Relaxed structures: In0.5Al0.1875Ga0.3125As0.125P0.875/Al0.8125Ga0.1875P0.75Sb0.25 on GaAs(001)

Each layer is strained to the substrate's lattice, and an alloy is one quasirandom cell.

Bulk In0.5Al0.1875Ga0.3125As0.125P0.875, strained in its (001) plane (3 Al, 2 As, 5 Ga, 8 In and 14 P atoms), relaxed in r2SCAN+rVV10:
32
Lattice="7.9917 0 0 0 7.9917 0 0 0 11.4453" pbc="T T T"
In 0.028 0.002 0.818
Ga 0.028 3.996 0.799
Ga 3.965 4.027 0.776
Ga 3.971 7.961 0.795
P 5.986 4.092 2.055
P 2.005 3.992 2.16
P 5.881 7.886 2.161
P 2.119 0.002 2.27
Al 2.038 2.029 3.534
In 5.953 2.023 3.525
Al 2.028 5.961 3.521
Ga 5.954 5.96 3.504
P 7.983 5.999 4.761
P 0.107 1.983 4.873
P 3.998 5.889 4.88
P 3.89 2.095 4.987
Ga 4.005 4.018 6.333
In 7.988 4.027 6.341
In 0.038 7.951 6.381
In 3.966 7.962 6.373
P 5.883 3.988 7.738
P 5.994 0.016 7.856
As 2.115 4.1 7.857
P 2.009 7.899 7.973
In 5.911 5.962 9.311
In 2.032 2 9.397
In 5.952 2.039 9.355
Al 2.078 6.008 9.356
As 0.093 5.894 10.736
P 7.977 2.102 10.864
P 3.897 6.002 10.862
P 4.004 1.992 10.973

A superlattice of the two layers (24 Al, 2 As, 14 Ga, 10 In, 39 P and 7 Sb atoms), relaxed in r2SCAN:
96
Lattice="7.9917 0 0 0 7.9917 0 0 0 33.9676" pbc="T T T"
Ga 0.028 3.993 0.623
Ga 3.983 3.878 0.727
Ga 3.98 0.087 0.849
In 0.036 7.979 0.768
P 6.023 4.043 1.978
P 1.982 3.964 2.063
P 5.915 7.922 2.16
P 2.097 0.021 2.263
Ga 5.963 5.941 3.432
Al 2.008 2.043 3.511
In 6.007 2.035 3.537
Al 2.03 5.94 3.453
P 7.99 5.983 4.712
P 4.002 5.878 4.819
P 0.128 1.991 4.905
P 3.893 2.102 4.936
In 0.004 4.045 6.341
Ga 4.007 4.018 6.292
In 3.967 7.959 6.326
In 0.044 7.926 6.362
P 5.876 3.995 7.712
P 5.988 0.014 7.833
As 2.13 4.108 7.836
P 2.02 7.895 7.956
In 5.947 2.048 9.335
Al 2.084 6.005 9.344
In 5.905 5.961 9.297
In 2.032 2.009 9.38
As 0.092 5.874 10.719
P 7.973 2.125 10.851
P 3.896 5.992 10.854
P 4.003 2.005 10.969
In 0.021 0.002 12.21
Ga 3.963 4.034 12.245
Ga 3.969 7.957 12.216
Ga 0.024 4.001 12.275
P 5.978 4.111 13.551
P 5.889 7.879 13.564
P 2.1 0 13.664
P 2.008 4.002 13.655
Al 2.036 1.983 14.97
In 5.935 1.987 14.953
Al 2.01 6.015 14.984
Ga 5.96 6.013 14.988
P 0.09 1.939 16.305
P 7.988 6.052 16.299
P 3.887 1.977 16.44
P 3.978 6.028 16.356
Al 0.013 3.979 17.486
Ga 3.966 4.027 17.641
Al 0.02 0.026 17.731
Ga 3.958 7.982 17.804
P 6.021 0.043 19.075
P 1.95 0.023 19.176
Sb 1.935 3.989 19.208
Sb 6.035 3.966 19.158
Al 6.141 6.186 20.524
Al 1.821 6.156 20.623
Al 5.995 1.813 20.661
Al 1.983 1.851 20.719
P 4.021 1.894 22.03
P 7.955 1.925 22.04
Sb 4.018 6.034 22.01
P 7.936 6.075 22.061
Al 7.852 3.989 23.301
Al 4.153 3.828 23.4
Al 7.97 0.016 23.479
Ga 4 0.09 23.571
P 1.972 0.027 24.833
P 6.007 0.02 24.844
Sb 1.985 3.986 24.835
P 6.024 3.971 24.849
Al 6.009 1.961 26.196
Al 5.992 6.032 26.174
Al 1.984 1.843 26.314
Al 1.999 6.165 26.289
P 4.025 1.924 27.56
P 7.959 1.913 27.557
P 4.023 6.078 27.562
P 7.962 6.081 27.569
Al -0.001 3.976 28.711
Ga 4.003 4.002 28.753
Ga 4.041 0.007 29.044
Al 7.961 0.034 29.025
Sb 1.993 3.957 30.34
P 1.981 0.049 30.363
P 6.025 0.04 30.436
Sb 6.008 3.965 30.362
Al 1.867 6.134 31.744
Al 6.133 6.121 31.808
Al 2.023 1.866 31.922
Al 5.981 1.878 31.952
P 0.015 2.029 33.222
P 0.032 5.954 33.202
P 3.995 1.926 33.322
Sb 3.974 6.033 33.254
